Relaxed structures from a DFT study of Al on V's site paired with one V vacancy in Al3V (I4/mmm)

They can include metastable forms and reference structures, such as a clean host or a free molecule. Learned potentials proposed many of the starting structures, and made any amorphous part.

A periodic cell (Al82V25), relaxed in r2SCAN:
107
Lattice="0 -11.2342 0 -11.2342 0 0 5.6171 -5.6171 -12.3617" pbc="T T T"
V -5.617 -13.107 -12.348
V -1.878 -13.105 -12.347
Al -3.745 -11.235 -12.348
V -5.616 -9.368 -12.347
V -1.876 -9.366 -12.344
Al 0.002 -7.488 -12.35
Al -5.63 -14.991 -10.302
Al -1.866 -14.996 -10.293
Al 1.878 -14.989 -10.299
Al -3.742 -13.151 -10.306
Al 0.013 -13.123 -10.314
Al 3.733 -13.12 -10.302
Al -5.661 -11.232 -10.306
Al -1.827 -11.233 -10.307
Al 1.877 -11.238 -10.298
Al 0.016 -9.369 -10.344
Al 3.728 -9.355 -10.293
Al -3.743 -9.317 -10.307
Al -5.632 -7.477 -10.314
Al -1.879 -7.474 -10.344
Al 1.892 -7.482 -10.338
Al -3.748 -5.613 -10.298
Al 0.008 -5.598 -10.337
Al 3.736 -5.612 -10.299
Al -1.826 -13.155 -8.242
Al -5.651 -13.141 -8.242
Al 1.872 -13.119 -8.242
Al -3.685 -11.174 -8.242
V 0.013 -11.228 -8.242
V 3.73 -11.23 -8.242
Al -5.665 -9.316 -8.242
Al 1.802 -9.291 -8.242
Al -1.702 -9.192 -8.242
V -3.737 -7.477 -8.242
V 3.711 -7.473 -8.242
Al -1.801 -5.688 -8.242
Al 1.807 -5.683 -8.242
Al -5.629 -5.618 -8.242
V -3.74 -3.76 -8.242
V 0.017 -3.779 -8.242
V 3.723 -3.767 -8.242
Al -3.742 -13.151 -6.178
Al -7.501 -13.12 -6.183
Al 0.013 -13.122 -6.171
Al -5.661 -11.232 -6.178
Al -1.827 -11.233 -6.177
Al 1.877 -11.238 -6.186
Al -7.506 -9.355 -6.191
Al -3.743 -9.317 -6.177
Al -5.632 -7.477 -6.171
Al -7.499 -5.612 -6.185
Al -3.748 -5.613 -6.186
Al -5.63 -3.757 -6.183
Al -1.866 -3.762 -6.191
Al 1.878 -3.755 -6.185
Al 0.016 -9.369 -6.14
Al -1.879 -7.474 -6.14
Al 1.892 -7.482 -6.147
Al 0.008 -5.598 -6.147
V -5.617 -13.107 -4.137
V -1.878 -13.105 -4.138
Al -7.5 -11.234 -4.123
Al -3.745 -11.235 -4.136
Al 0.01 -11.242 -4.117
V -5.616 -9.367 -4.138
V -1.876 -9.366 -4.14
V 1.87 -9.357 -4.117
Al -7.488 -7.489 -4.119
Al -3.752 -7.481 -4.117
Al 0.002 -7.488 -4.135
V -9.363 -5.618 -4.107
V -5.622 -5.616 -4.11
V -1.867 -5.62 -4.117
Al -3.744 -3.756 -4.124
Al -7.493 -3.749 -4.12
Al 0.001 -3.743 -4.119
V -9.36 -1.878 -4.11
Al -9.364 -11.237 -2.061
Al -5.615 -11.237 -2.071
Al -1.875 -11.237 -2.066
Al -7.489 -9.362 -2.061
Al -3.747 -9.364 -2.066
Al 0 -9.363 -2.057
Al -9.364 -7.488 -2.052
Al -5.617 -7.49 -2.061
Al -1.873 -7.49 -2.057
Al -7.492 -5.62 -2.056
Al -3.747 -5.62 -2.061
Al 0.002 -5.62 -2.052
Al -9.364 -3.747 -2.057
Al -5.617 -3.745 -2.066
Al -1.872 -3.745 -2.061
Al -7.49 -1.873 -2.066
Al -3.747 -1.871 -2.071
Al 0 -1.873 -2.061
V -3.746 -11.235 -0.016
V -0.005 -11.233 -0.013
Al -9.361 -9.373 0.001
Al -5.616 -9.36 -0.003
Al -1.876 -9.366 -0.002
V -3.743 -7.495 -0.013
Al -5.608 -5.625 -0.006
Al -1.883 -5.617 0.001
V -3.747 -3.74 -0.005
Al -9.369 -1.863 -0.006
Al -1.871 -1.872 -0.003
V -7.484 -0.003 -0.005

A periodic cell (Al82V25), relaxed in r2SCAN:
107
Lattice="0 -11.2342 0 -11.2342 0 0 5.6171 -5.6171 -12.3617" pbc="T T T"
V -5.614 -13.105 -12.347
V -1.874 -13.11 -12.346
Al -3.743 -11.233 -12.33
Al 0.005 -11.234 -12.335
Al 3.738 -11.234 -12.345
V -5.614 -9.362 -12.347
V -1.874 -9.357 -12.346
Al -5.632 -14.982 -10.302
Al -1.869 -15.002 -10.301
Al 1.882 -14.989 -10.302
Al -3.733 -13.152 -10.3
Al 0.007 -13.152 -10.333
Al 3.728 -13.115 -10.285
Al -5.648 -11.234 -10.287
Al -1.821 -11.234 -10.305
Al 1.878 -11.234 -10.317
Al 3.728 -9.352 -10.285
Al -3.733 -9.315 -10.3
Al 0.007 -9.316 -10.333
Al -5.632 -7.486 -10.302
Al -1.869 -7.465 -10.301
Al 1.882 -7.478 -10.302
Al -3.755 -5.617 -10.312
Al 0.011 -5.617 -10.32
Al 3.743 -5.617 -10.314
Al -5.645 -13.114 -8.242
Al -1.755 -13.13 -8.242
Al 1.802 -13.065 -8.242
Al -3.602 -11.234 -8.242
V 3.691 -11.234 -8.242
Al -5.645 -9.353 -8.242
Al 1.802 -9.403 -8.242
Al -1.755 -9.338 -8.242
V -3.749 -7.471 -8.242
V 0.022 -7.462 -8.242
V 3.728 -7.479 -8.242
Al -5.631 -5.617 -8.242
Al -1.868 -5.617 -8.242
Al 1.885 -5.617 -8.242
V -3.749 -3.763 -8.242
V 0.021 -3.772 -8.242
V 3.728 -3.754 -8.242
Al -3.733 -13.152 -6.185
Al 0.007 -13.152 -6.152
Al -7.507 -13.115 -6.199
Al -5.648 -11.234 -6.198
Al -1.821 -11.234 -6.179
Al 1.878 -11.234 -6.167
Al -7.506 -9.352 -6.199
Al -3.733 -9.315 -6.184
Al 0.007 -9.315 -6.151
Al -5.632 -7.486 -6.182
Al -1.869 -7.465 -6.184
Al 1.882 -7.478 -6.182
Al -7.491 -5.617 -6.17
Al -3.755 -5.617 -6.173
Al 0.011 -5.617 -6.164
Al -1.869 -3.768 -6.184
Al 1.882 -3.755 -6.182
Al -5.632 -3.748 -6.182
Al -3.743 -11.233 -4.155
V -5.614 -13.105 -4.138
V -1.874 -13.11 -4.139
Al -7.496 -11.234 -4.139
Al 0.005 -11.234 -4.149
V -5.614 -9.362 -4.138
V -1.874 -9.357 -4.139
V 1.866 -9.357 -4.119
Al -7.493 -7.493 -4.118
Al -3.748 -7.48 -4.118
Al 0.001 -7.479 -4.113
V -9.357 -5.616 -4.098
V -5.627 -5.617 -4.106
V -1.874 -5.616 -4.104
Al -3.748 -3.753 -4.118
Al 0.001 -3.754 -4.114
Al -7.493 -3.74 -4.119
V 1.866 -1.876 -4.119
Al -9.366 -11.233 -2.064
Al -5.614 -11.233 -2.075
Al -1.875 -11.234 -2.067
Al -7.49 -9.368 -2.067
Al -3.747 -9.367 -2.07
Al -0.002 -9.363 -2.061
Al -9.364 -7.484 -2.052
Al -5.619 -7.487 -2.062
Al -1.873 -7.482 -2.056
Al -7.492 -5.616 -2.056
Al -3.749 -5.616 -2.059
Al -1.873 -3.75 -2.056
Al -9.364 -3.749 -2.052
Al -5.619 -3.746 -2.062
Al -7.491 -1.865 -2.067
Al -3.747 -1.866 -2.071
Al -0.001 -1.87 -2.061
Al 0.003 -5.616 -2.048
V -7.491 -11.234 -0.019
V -3.74 -11.234 -0.025
V -0.01 -11.234 -0.017
Al -9.365 -9.37 -0.004
Al -5.616 -9.371 -0.009
Al -1.876 -9.357 -0.004
V -3.751 -7.493 -0.004
V -3.751 -3.74 -0.004
Al -9.365 -1.863 -0.005
Al -5.616 -1.861 -0.009
Al -1.876 -1.876 -0.004

A periodic cell (Al82V25), relaxed in r2SCAN:
107
Lattice="0 -11.2342 0 -11.2342 0 0 5.6171 -5.6171 -12.3617" pbc="T T T"
V -1.893 -13.087 -12.344
V 5.601 -13.085 -12.338
Al -3.761 -11.219 -12.344
V -5.63 -9.35 -12.329
V -1.895 -9.347 -12.338
Al -5.648 -14.976 -10.302
Al -1.871 -14.981 -10.309
Al 1.856 -14.973 -10.312
Al -3.762 -13.143 -10.308
Al 0.002 -13.108 -10.309
Al 3.718 -13.105 -10.303
Al -5.681 -11.22 -10.3
Al -1.836 -11.218 -10.308
Al 1.855 -11.215 -10.306
Al -3.76 -9.299 -10.3
Al -0.003 -9.332 -10.303
Al 3.718 -9.333 -10.297
Al -5.647 -7.464 -10.297
Al -1.874 -7.463 -10.303
Al 1.855 -7.469 -10.309
Al -3.765 -5.6 -10.306
Al -0.007 -5.601 -10.312
Al 3.723 -5.6 -10.309
V -3.757 -14.981 -8.253
Al -1.832 -13.148 -8.25
V 0.002 -11.223 -8.253
V 0.008 -3.753 -8.251
Al -5.674 -13.131 -8.228
Al 1.86 -13.102 -8.243
Al -3.744 -11.236 -8.231
V 3.709 -11.217 -8.241
Al -5.676 -9.303 -8.193
Al -1.848 -9.305 -8.229
Al 1.853 -9.333 -8.234
V -3.763 -7.455 -8.241
V 0.001 -7.455 -8.246
V 3.709 -7.454 -8.234
Al -5.646 -5.599 -8.234
Al -1.878 -5.605 -8.243
Al 1.858 -5.604 -8.241
V 3.709 -3.746 -8.246
Al -7.522 -13.097 -6.171
Al -3.759 -13.135 -6.18
Al -0.004 -13.104 -6.186
Al -5.666 -11.223 -6.191
Al -1.844 -11.22 -6.181
Al 1.853 -11.223 -6.17
Al -7.544 -9.334 -6.193
Al -3.756 -9.313 -6.191
Al -0.003 -9.332 -6.187
Al -1.883 -7.458 -6.171
Al 1.855 -7.46 -6.162
Al -5.646 -7.436 -6.192
Al -7.52 -5.6 -6.162
Al -3.756 -5.598 -6.17
Al -0.01 -5.602 -6.176
Al -5.647 -3.742 -6.187
Al -1.876 -3.741 -6.186
Al 1.857 -3.736 -6.176
Al -3.822 -11.158 -4.153
V -5.633 -13.08 -4.139
V -1.893 -13.086 -4.147
V 1.854 -13.091 -4.115
Al -7.464 -11.162 -4.126
Al -0.012 -11.22 -4.122
V -1.9 -9.347 -4.139
V 1.856 -9.338 -4.11
Al -7.455 -7.525 -4.107
Al -3.817 -7.516 -4.126
Al -0.018 -7.467 -4.113
V -5.642 -5.602 -4.11
V -1.888 -5.6 -4.115
V 1.854 -5.6 -4.101
Al -7.512 -3.727 -4.113
Al -3.76 -3.734 -4.122
Al -0.016 -3.729 -4.115
Al -9.38 -11.223 -2.071
Al -5.634 -11.236 -2.052
Al -1.895 -11.223 -2.081
Al -3.743 -9.346 -2.052
Al -0.018 -9.348 -2.055
Al -9.382 -7.463 -2.062
Al -1.893 -7.466 -2.071
Al -7.516 -5.597 -2.062
Al -3.757 -5.6 -2.071
Al -0.015 -5.599 -2.052
Al -9.381 -3.73 -2.052
Al -5.632 -3.728 -2.055
Al -1.892 -3.729 -2.059
Al -7.514 -1.853 -2.071
Al -3.757 -1.851 -2.081
Al -0.016 -1.853 -2.059
Al -7.529 -9.342 -2.042
Al -5.638 -7.45 -2.042
V -7.5 -11.218 -0.015
V -3.763 -11.217 -0.027
V -0.023 -11.222 -0.004
Al -9.383 -9.356 -0.009
Al -5.633 -9.347 -0.047
Al -1.887 -9.347 -0.014
V -3.762 -7.48 -0.015
Al -5.624 -5.596 -0.01
Al -1.901 -5.603 -0.003
V -3.757 -3.722 -0.004
Al -5.633 -1.858 -0.014
Al -1.892 -1.853 -0.007
Al -9.377 -1.845 -0.003

A periodic cell (Al82V25), relaxed in r2SCAN:
107
Lattice="0 -11.2342 0 -11.2342 0 0 5.6171 -5.6171 -12.3617" pbc="T T T"
Al -3.746 -11.234 -12.356
Al 0.002 -11.234 -12.356
V -5.603 -13.099 -12.334
V -1.872 -13.112 -12.334
V 1.86 -13.099 -12.334
Al 3.745 -11.234 -12.347
V -5.603 -9.368 -12.334
V -1.872 -9.355 -12.334
V 1.86 -9.368 -12.334
Al -5.637 -14.992 -10.304
Al -1.872 -15.038 -10.326
Al 1.893 -14.992 -10.304
Al -3.744 -13.18 -10.309
Al 0 -13.18 -10.309
Al 3.745 -13.116 -10.274
Al -5.631 -11.234 -10.278
Al -1.872 -11.234 -10.346
Al 1.887 -11.234 -10.278
Al 3.745 -9.352 -10.274
Al -3.744 -9.287 -10.309
Al 0 -9.287 -10.309
Al -5.637 -7.475 -10.304
Al 1.893 -7.475 -10.304
Al -1.872 -7.43 -10.326
Al -3.772 -5.617 -10.323
Al 0.028 -5.617 -10.323
Al 3.745 -5.617 -10.319
Al -1.872 -13.295 -8.252
Al -1.872 -9.172 -8.252
V -3.774 -7.425 -8.252
V 0.03 -7.425 -8.252
V -3.774 -3.809 -8.252
V 0.03 -3.808 -8.252
Al -5.616 -13.129 -8.227
Al 1.872 -13.129 -8.227
V -7.489 -11.234 -8.233
Al -3.524 -11.233 -8.199
Al -0.221 -11.234 -8.198
Al -5.616 -9.338 -8.227
Al 1.872 -9.339 -8.227
V -7.489 -7.471 -8.237
Al -5.646 -5.617 -8.232
Al -1.872 -5.617 -8.245
Al 1.902 -5.616 -8.232
V -7.489 -3.763 -8.237
Al -7.489 -13.109 -6.196
Al -3.639 -13.112 -6.168
Al -0.105 -13.112 -6.168
Al -5.615 -11.234 -6.189
Al 1.871 -11.234 -6.19
Al -7.489 -9.358 -6.196
Al -3.639 -9.355 -6.168
Al -0.105 -9.355 -6.168
Al -5.607 -7.506 -6.179
Al 1.864 -7.506 -6.179
Al -1.872 -7.434 -6.162
Al -7.489 -5.617 -6.162
Al -3.772 -5.617 -6.171
Al 0.028 -5.617 -6.171
Al -1.872 -3.798 -6.162
Al -5.607 -3.727 -6.179
Al 1.863 -3.727 -6.179
Al -3.65 -11.233 -4.194
Al -0.094 -11.234 -4.194
V -5.589 -13.093 -4.143
V 1.846 -13.093 -4.143
Al -7.489 -11.234 -4.142
V -5.589 -9.374 -4.143
V 1.846 -9.374 -4.143
V -1.872 -9.284 -4.101
Al -7.489 -7.505 -4.13
Al -3.751 -7.467 -4.111
Al 0.007 -7.467 -4.111
V -9.348 -5.616 -4.096
V -5.63 -5.617 -4.096
V -1.872 -5.617 -4.095
Al -3.751 -3.766 -4.111
Al 0.007 -3.766 -4.112
Al -7.489 -3.728 -4.13
V -1.872 -1.949 -4.101
Al -9.389 -11.234 -2.095
Al -5.589 -11.234 -2.095
Al -1.872 -11.234 -2.073
Al -7.489 -9.381 -2.073
Al -3.731 -9.361 -2.075
Al -0.012 -9.361 -2.075
Al -9.358 -7.49 -2.059
Al -5.619 -7.49 -2.059
Al -1.872 -7.474 -2.05
Al -7.489 -5.617 -2.062
Al -1.872 -3.76 -2.05
Al -9.359 -3.743 -2.06
Al -5.619 -3.743 -2.06
Al -7.489 -1.852 -2.073
Al -3.731 -1.872 -2.075
Al -0.012 -1.872 -2.075
Al -3.754 -5.617 -2.044
Al 0.01 -5.617 -2.044
V -7.489 -11.234 -0.033
V -3.729 -11.234 -0.025
V -0.014 -11.234 -0.025
Al -9.371 -9.38 -0.022
Al -5.606 -9.38 -0.022
Al -1.872 -9.354 -0.008
Al -9.371 -1.853 -0.023
Al -5.606 -1.853 -0.022
Al -1.872 -1.88 -0.008

A periodic cell (Al82V25), relaxed in r2SCAN:
107
Lattice="0 -11.2342 0 -11.2342 0 0 5.6171 -5.6171 -12.3617" pbc="T T T"
Al 3.757 -14.978 -12.357
Al 3.735 -11.233 -12.354
V -5.608 -13.091 -12.318
Al -3.743 -11.231 -12.336
V -5.613 -9.367 -12.325
V -1.88 -9.363 -12.342
Al -5.628 -14.988 -10.296
Al -1.854 -14.995 -10.308
Al 1.868 -14.989 -10.308
Al -3.738 -13.146 -10.294
Al 0.015 -13.122 -10.306
Al 3.732 -13.119 -10.291
Al -5.663 -11.228 -10.294
Al -1.824 -11.234 -10.311
Al 1.87 -11.228 -10.301
Al -3.748 -9.302 -10.309
Al 0.008 -9.345 -10.301
Al 3.739 -9.345 -10.285
Al -5.629 -7.477 -10.299
Al -1.86 -7.472 -10.312
Al 1.869 -7.486 -10.309
Al -3.75 -5.615 -10.311
Al 0.009 -5.616 -10.316
Al 3.738 -5.616 -10.306
V 0.005 -11.231 -8.254
V 0.011 -7.477 -8.257
V -3.757 -7.44 -8.292
V -3.735 -3.76 -8.254
V 0.014 -3.771 -8.258
Al -5.656 -13.155 -8.229
Al -1.831 -13.147 -8.248
Al 1.866 -13.119 -8.234
Al -3.747 -11.175 -8.2
V 3.728 -11.225 -8.222
Al -5.636 -9.305 -8.185
Al -1.847 -9.306 -8.241
Al 1.86 -9.349 -8.237
V 3.726 -7.478 -8.221
Al -5.631 -5.609 -8.24
Al -1.863 -5.628 -8.24
Al 1.865 -5.624 -8.233
V 3.719 -3.769 -8.245
Al -7.505 -13.123 -6.182
Al -3.729 -13.145 -6.192
Al -0.021 -13.097 -6.19
Al -5.624 -11.241 -6.181
Al 1.856 -11.241 -6.176
Al -1.889 -11.142 -6.159
Al -7.528 -9.347 -6.172
Al 0 -9.341 -6.176
Al -2.011 -7.63 -6.182
Al -5.525 -7.507 -6.205
Al 1.86 -7.471 -6.171
Al -0.051 -5.668 -6.182
Al -7.479 -5.639 -6.173
Al -3.723 -5.618 -6.187
Al -5.623 -3.761 -6.187
Al -1.854 -3.757 -6.193
Al 1.848 -3.77 -6.182
Al -3.689 -11.252 -4.179
Al -5.561 -9.363 -4.162
Al -7.537 -11.275 -4.134
Al 0.009 -11.249 -4.123
V -1.822 -9.375 -4.071
V 1.858 -9.353 -4.109
Al -3.688 -7.467 -4.123
Al -0.01 -7.482 -4.123
Al -7.53 -7.447 -4.115
V -5.613 -5.613 -4.109
V -1.859 -5.607 -4.106
V 1.847 -5.604 -4.105
Al -7.501 -3.752 -4.129
Al -3.731 -3.758 -4.126
Al -0.007 -3.752 -4.13
V -5.606 -1.89 -4.142
V -1.861 -1.891 -4.142
V 1.849 -1.899 -4.118
Al -5.61 -11.281 -2.069
Al -9.37 -11.246 -2.067
Al -1.859 -11.247 -2.064
Al -7.529 -9.356 -2.068
Al -3.684 -9.366 -2.054
Al 0.003 -9.368 -2.052
Al -9.377 -7.472 -2.055
Al -1.854 -7.479 -2.051
Al -5.617 -7.441 -2.052
Al -7.504 -5.603 -2.057
Al -3.727 -5.61 -2.062
Al -9.371 -3.75 -2.056
Al -5.609 -3.748 -2.062
Al -1.869 -3.748 -2.054
Al -7.501 -1.886 -2.072
Al -3.728 -1.879 -2.078
Al 0.002 -1.88 -2.057
Al 0.002 -5.609 -2.047
V -7.473 -11.227 -0.046
V -3.749 -11.231 -0.038
Al -9.369 -9.369 0
Al -5.613 -9.361 -0.027
V -7.488 -7.489 -0.001
V -3.745 -7.499 -0.022
Al -5.606 -5.606 0
V -3.739 -3.74 -0.001
Al -9.361 -1.861 -0.006
Al -5.614 -1.883 -0.01
Al -1.873 -1.873 -0.001
V -0.004 -0.005 -0.001

A periodic cell (Al82V25), relaxed in r2SCAN:
107
Lattice="0 -11.2342 0 -11.2342 0 0 5.6171 -5.6171 -12.3617" pbc="T T T"
Al -3.753 -11.237 -12.36
Al 0.009 -11.237 -12.36
V -5.613 -13.105 -12.341
V -1.872 -13.106 -12.338
V 1.869 -13.105 -12.341
V -5.608 -9.369 -12.332
V -1.872 -9.363 -12.332
V 1.864 -9.369 -12.332
Al -1.872 -11.238 -10.364
Al -5.633 -14.996 -10.305
Al -1.872 -15.017 -10.308
Al 1.889 -14.996 -10.305
Al -3.738 -13.176 -10.304
Al -0.006 -13.176 -10.304
Al 3.745 -13.125 -10.279
Al -5.646 -11.231 -10.304
Al 1.903 -11.231 -10.304
Al -3.739 -9.294 -10.302
Al -0.004 -9.295 -10.302
Al 3.745 -9.344 -10.279
Al -5.633 -7.474 -10.305
Al -1.872 -7.451 -10.303
Al 1.889 -7.474 -10.305
Al -3.756 -5.614 -10.319
Al 0.013 -5.614 -10.319
Al 3.745 -5.615 -10.316
Al -1.872 -5.608 -8.251
V -3.771 -3.8 -8.256
V 0.028 -3.8 -8.256
Al -5.636 -13.155 -8.218
Al -1.872 -13.215 -8.181
Al 1.893 -13.155 -8.218
V -7.489 -11.236 -8.224
Al -3.687 -11.239 -8.241
Al -0.057 -11.239 -8.241
Al -5.637 -9.308 -8.215
Al -1.872 -9.253 -8.159
Al 1.893 -9.309 -8.215
V -7.489 -7.463 -8.239
V -3.772 -7.42 -8.25
V 0.029 -7.42 -8.25
Al -5.634 -5.616 -8.236
Al 1.891 -5.616 -8.236
V -7.489 -3.768 -8.239
V -1.872 -11.226 -6.39
Al -7.489 -13.123 -6.168
Al -3.713 -13.13 -6.155
Al -0.031 -13.13 -6.155
Al -7.489 -9.342 -6.178
Al -3.725 -9.341 -6.208
Al -0.019 -9.341 -6.208
Al -5.613 -7.484 -6.159
Al 1.869 -7.484 -6.159
Al -1.872 -7.419 -6.21
Al -7.489 -5.617 -6.162
Al -3.773 -5.617 -6.164
Al 0.03 -5.617 -6.164
Al -1.872 -3.795 -6.185
Al -5.615 -3.746 -6.168
Al 1.872 -3.745 -6.168
Al -5.645 -11.237 -6.138
Al 1.902 -11.237 -6.138
Al -3.614 -11.165 -4.252
Al -0.13 -11.165 -4.252
Al -7.489 -11.236 -4.104
V -5.611 -9.353 -4.116
V 1.867 -9.353 -4.117
Al -7.489 -7.489 -4.109
Al -3.704 -7.538 -4.118
Al -0.039 -7.537 -4.118
V -9.358 -5.616 -4.095
V -5.62 -5.616 -4.095
V -1.872 -5.646 -4.108
Al -7.489 -3.74 -4.109
Al -3.749 -3.748 -4.118
Al 0.006 -3.748 -4.118
V -5.61 -1.871 -4.119
V -1.872 -1.899 -4.122
V 1.867 -1.871 -4.119
Al -9.378 -11.239 -2.094
Al -5.6 -11.239 -2.094
Al -7.489 -9.373 -2.056
Al -3.762 -9.375 -2.062
Al 0.018 -9.375 -2.062
Al -9.362 -7.485 -2.064
Al -5.616 -7.485 -2.064
Al -7.489 -5.616 -2.055
Al -3.754 -5.618 -2.062
Al 0.01 -5.617 -2.062
Al -9.364 -3.746 -2.053
Al -5.614 -3.746 -2.053
Al -1.872 -3.749 -2.056
Al -7.489 -1.86 -2.057
Al -3.748 -1.863 -2.087
Al 0.005 -1.863 -2.087
Al -1.872 -11.265 -2.043
Al -1.872 -7.465 -2.035
V -7.489 -11.236 -0.016
V -3.733 -11.233 -0.024
V -0.01 -11.233 -0.024
Al -9.36 -9.378 -0.021
Al -5.618 -9.378 -0.021
Al -1.872 -9.358 -0.042
Al -1.872 -5.614 -0.009
Al -9.366 -1.857 -0.015
Al -5.612 -1.857 -0.015
Al -1.872 -1.882 -0.013

A periodic cell (Al82V25), relaxed in r2SCAN:
107
Lattice="0 -11.2342 0 -11.2342 0 0 5.6171 -5.6171 -12.3617" pbc="T T T"
Al -3.751 -14.981 -12.353
Al 3.741 -11.23 -12.356
Al 3.74 -7.489 -12.36
V -5.613 -5.623 -12.356
V -5.603 -13.091 -12.33
Al -3.741 -11.229 -12.333
V -5.614 -9.359 -12.332
V -1.873 -9.358 -12.346
Al -3.741 -7.478 -12.337
Al -5.627 -14.988 -10.28
Al -1.856 -14.99 -10.287
Al 1.871 -14.978 -10.318
Al -3.743 -13.135 -10.297
Al 0.003 -13.116 -10.306
Al 3.743 -13.115 -10.299
Al -5.662 -11.203 -10.276
Al -1.827 -11.204 -10.284
Al 1.871 -11.236 -10.312
Al 0.016 -9.353 -10.291
Al 3.726 -9.354 -10.282
Al -3.743 -9.312 -10.325
Al -5.663 -7.49 -10.309
Al -1.826 -7.486 -10.319
Al 1.872 -7.481 -10.321
Al -3.745 -5.603 -10.321
Al 0.011 -5.605 -10.308
Al 3.737 -5.604 -10.303
Al 1.865 -13.122 -8.251
V 0.022 -11.242 -8.257
Al 1.859 -9.355 -8.257
V 0.031 -7.463 -8.257
Al 1.867 -5.607 -8.25
V 0.005 -3.761 -8.257
Al -5.645 -13.133 -8.225
Al -1.846 -13.13 -8.232
V 3.703 -11.245 -8.243
Al -3.74 -11.098 -8.194
Al -1.893 -9.236 -8.165
V 3.702 -7.46 -8.244
Al -5.59 -5.674 -8.241
Al -1.91 -5.69 -8.245
V -3.739 -3.781 -8.234
V 3.729 -3.758 -8.248
Al -5.612 -9.25 -8.139
Al -3.733 -13.166 -6.162
Al -7.506 -13.13 -6.186
Al -0.006 -13.118 -6.186
Al -5.642 -11.261 -6.194
Al 1.86 -11.259 -6.188
Al -1.843 -11.21 -6.18
Al -7.556 -9.36 -6.219
Al 0.031 -9.357 -6.202
Al -5.608 -7.477 -6.171
Al -1.88 -7.522 -6.156
Al 1.862 -7.462 -6.177
Al -7.493 -5.616 -6.19
Al -3.737 -5.589 -6.154
Al -0.015 -5.628 -6.192
Al -5.637 -3.762 -6.191
Al -1.847 -3.763 -6.192
Al 1.859 -3.758 -6.18
V -3.778 -9.39 -6.142
Al -3.709 -11.274 -4.216
Al -5.59 -9.373 -4.161
Al -3.715 -7.476 -4.22
Al -7.528 -11.293 -4.144
Al 0.005 -11.253 -4.132
V -9.353 -9.363 -4.115
V -1.844 -9.377 -4.127
Al -0.002 -7.48 -4.131
Al -7.523 -7.437 -4.139
V -5.628 -5.589 -4.106
V -1.855 -5.602 -4.115
V 1.853 -5.603 -4.103
Al -7.501 -3.753 -4.118
Al -3.733 -3.754 -4.113
Al -0.003 -3.755 -4.119
V -5.628 -1.912 -4.118
V -1.849 -1.903 -4.121
V 1.854 -1.898 -4.111
Al -5.597 -11.283 -2.07
Al -1.87 -11.254 -2.075
Al -9.369 -11.248 -2.067
Al -7.53 -9.359 -2.052
Al 0.004 -9.364 -2.067
Al -9.371 -7.474 -2.058
Al -1.869 -7.475 -2.071
Al -5.598 -7.443 -2.065
Al -7.502 -5.607 -2.055
Al -3.731 -5.611 -2.068
Al -9.37 -3.747 -2.053
Al -5.609 -3.746 -2.058
Al -1.87 -3.746 -2.051
Al -7.499 -1.886 -2.064
Al -3.73 -1.885 -2.075
Al 0.005 -1.879 -2.054
Al -3.686 -9.364 -2.044
Al 0.006 -5.616 -2.046
V -7.477 -11.228 -0.028
V -3.745 -11.225 -0.036
Al -5.616 -9.36 -0.019
Al -1.854 -9.36 -0.002
V -7.487 -7.487 -0.003
V -3.743 -7.495 -0.025
Al -5.606 -5.604 0.001
V -3.738 -3.743 -0.007
Al -5.604 -1.881 -0.002
